Relaxed structures: Fm-3m NdSe(100) on Fm-3m TaN(100)

5 cells of NdSe(100) on 9 of TaN(100), with [031] along [011]; the film is strained by −1.1% and −1.1% in the plane and +0.4% along its normal. The learned potential PET-MAD placed the film on the substrate, for up to three pairs of terminations. DFT then relaxed up to 6 Å on each side of the interface, with the rest of the substrate held and the rest of the film rigid, and the same atoms of each slab alone.

The interface (54 N, 20 Nd, 20 Se and 54 Ta atoms), relaxed in r2SCAN+rVV10:
148
Lattice="9.3095 0 0 0 9.3095 0 0 0 38.4" pbc="T T F"
N 2.826 3.003 7.283
N 5.929 3.003 7.283
N 9.032 3.003 7.283
N 2.826 6.106 7.283
N 5.929 6.106 7.283
N 9.032 6.106 7.283
N 2.826 9.209 7.283
N 5.929 9.209 7.283
N 9.032 9.209 7.283
Ta 1.272 1.448 7.644
Ta 4.376 1.448 7.644
Ta 7.479 1.448 7.644
Ta 1.272 4.551 7.644
Ta 4.376 4.551 7.644
Ta 7.479 4.551 7.644
Ta 1.272 7.654 7.644
Ta 4.376 7.654 7.644
Ta 7.479 7.654 7.644
Ta 2.865 3.025 9.569
Ta 5.969 3.025 9.569
Ta 9.072 3.025 9.569
Ta 2.865 6.128 9.569
Ta 5.969 6.128 9.569
Ta 9.072 6.128 9.569
Ta 2.865 9.231 9.569
Ta 5.969 9.231 9.569
Ta 9.072 9.231 9.569
N 1.314 1.476 9.82
N 4.418 1.476 9.82
N 7.521 1.476 9.82
N 1.314 4.58 9.82
N 4.418 4.58 9.82
N 7.521 4.58 9.82
N 1.314 7.683 9.82
N 4.418 7.683 9.82
N 7.521 7.683 9.82
N 2.802 3.011 11.824
N 5.905 3.011 11.824
N 9.009 3.011 11.824
N 2.802 6.114 11.824
N 5.905 6.114 11.824
N 9.009 6.114 11.824
N 2.802 9.217 11.824
N 5.905 9.217 11.824
N 9.009 9.217 11.824
Ta 1.259 1.462 12.035
Ta 4.362 1.462 12.035
Ta 7.465 1.462 12.035
Ta 1.259 4.565 12.035
Ta 4.362 4.565 12.035
Ta 7.465 4.565 12.035
Ta 1.259 7.668 12.035
Ta 4.362 7.668 12.035
Ta 7.465 7.668 12.035
Ta 3.097 0.164 13.997
Ta 6.195 0.164 14.006
Ta 9.304 0.175 13.99
Ta 3.091 3.264 14.002
Ta 6.211 3.268 13.998
Ta 9.295 3.265 14.003
Ta 0.012 6.364 13.998
Ta 3.079 6.386 14.004
Ta 6.184 6.373 13.994
N 1.541 1.709 14.313
N 4.64 1.716 14.299
N 7.734 1.71 14.336
N 1.539 4.809 14.315
N 4.625 4.811 14.314
N 7.736 4.82 14.332
N 1.528 7.931 14.339
N 7.746 7.907 14.273
N 4.635 7.908 14.351
N 3.034 0.096 16.292
N 6.132 0.097 16.282
N 9.208 0.162 16.253
N 3.001 3.173 16.303
N 6.114 3.234 16.296
N 9.222 3.209 16.281
N 3.008 6.313 16.312
N 6.191 6.312 16.314
N 9.292 6.347 16.291
Ta 1.418 1.621 16.531
Ta 4.534 1.643 16.512
Ta 1.482 4.731 16.53
Ta 4.614 4.77 16.52
Ta 7.697 4.782 16.538
Ta 1.484 7.9 16.546
Ta 7.739 7.908 16.469
Ta 7.655 1.695 16.557
Ta 4.59 7.849 16.556
Ta 6.201 0.233 18.471
Ta 3.076 0.261 18.483
Ta 6.298 3.141 18.473
Ta 0.082 3.229 18.492
Ta 3.199 3.476 18.486
Ta 9.165 6.153 18.491
Ta 3.081 6.468 18.486
Ta 6.022 6.517 18.503
Ta 9.306 9.242 18.501
N 1.579 1.731 18.747
N 4.621 1.778 18.747
N 7.703 7.846 18.675
N 7.634 4.78 18.844
N 1.575 4.859 18.833
N 4.712 4.858 18.806
N 7.836 1.651 18.908
N 1.484 7.843 18.88
N 4.599 8.036 18.983
Nd 8.386 1.139 21.34
Nd 6.646 4.95 21.255
Nd 1.039 6.839 21.345
Nd 4.835 8.534 21.458
Se 0.107 3.918 21.605
Se 2.004 0.232 21.676
Se 5.649 2.132 21.692
Nd 2.858 2.939 21.679
Se 3.784 5.787 21.694
Se 7.584 7.673 21.772
Se 6.636 4.904 24.528
Se 1.058 6.76 24.544
Nd 1.983 0.256 24.644
Se 8.502 1.184 24.557
Nd 5.712 2.115 24.647
Se 2.918 3.053 24.643
Nd 0.119 3.97 24.64
Nd 3.841 5.833 24.642
Se 4.774 8.632 24.591
Nd 7.574 7.696 24.656
Se 1.995 0.277 27.59
Nd 8.513 1.206 27.632
Se 5.719 2.138 27.59
Nd 2.927 3.068 27.632
Se 0.133 4 27.59
Nd 6.651 4.93 27.632
Se 3.857 5.862 27.59
Nd 1.065 6.792 27.632
Se 7.581 7.724 27.59
Nd 4.789 8.654 27.632
Nd 1.996 0.278 30.509
Nd 5.72 2.14 30.509
Nd 0.134 4.002 30.509
Nd 3.858 5.864 30.509
Nd 7.582 7.726 30.509
Se 8.513 1.21 30.845
Se 2.928 3.072 30.845
Se 6.651 4.934 30.845
Se 1.066 6.795 30.845
Se 4.789 8.657 30.845

The strained slab of Fm-3m NdSe(100) alone (20 Nd and 20 Se atoms), relaxed in r2SCAN+rVV10:
40
Lattice="9.3095 0 0 0 9.3095 0 0 0 23.04" pbc="T T F"
Se 5.507 1.799 6.856
Se 9.231 3.661 6.856
Se 3.646 5.523 6.857
Se 7.369 7.385 6.857
Se 1.783 9.247 6.858
Nd 8.3 0.869 7.252
Nd 2.714 2.73 7.252
Nd 6.439 4.592 7.252
Nd 0.853 6.454 7.252
Nd 4.576 8.316 7.252
Nd 5.508 1.797 9.925
Nd 9.231 3.659 9.925
Nd 3.645 5.521 9.926
Nd 7.369 7.382 9.926
Nd 1.784 9.245 9.927
Se 8.3 0.866 10.122
Se 2.715 2.728 10.122
Se 6.438 4.59 10.122
Se 0.853 6.452 10.122
Se 4.577 8.314 10.122
Se 5.507 1.795 13.018
Se 9.231 3.657 13.018
Se 3.645 5.519 13.018
Se 7.369 7.38 13.018
Se 1.783 9.242 13.018
Nd 8.301 0.862 13.06
Nd 2.715 2.724 13.06
Nd 6.439 4.586 13.06
Nd 0.854 6.448 13.06
Nd 4.577 8.31 13.06
Nd 5.508 1.796 15.936
Nd 9.232 3.658 15.936
Nd 3.646 5.52 15.936
Nd 7.37 7.382 15.936
Nd 1.784 9.244 15.936
Se 8.302 0.866 16.273
Se 2.716 2.728 16.273
Se 6.44 4.59 16.273
Se 0.854 6.452 16.273
Se 4.578 8.314 16.273
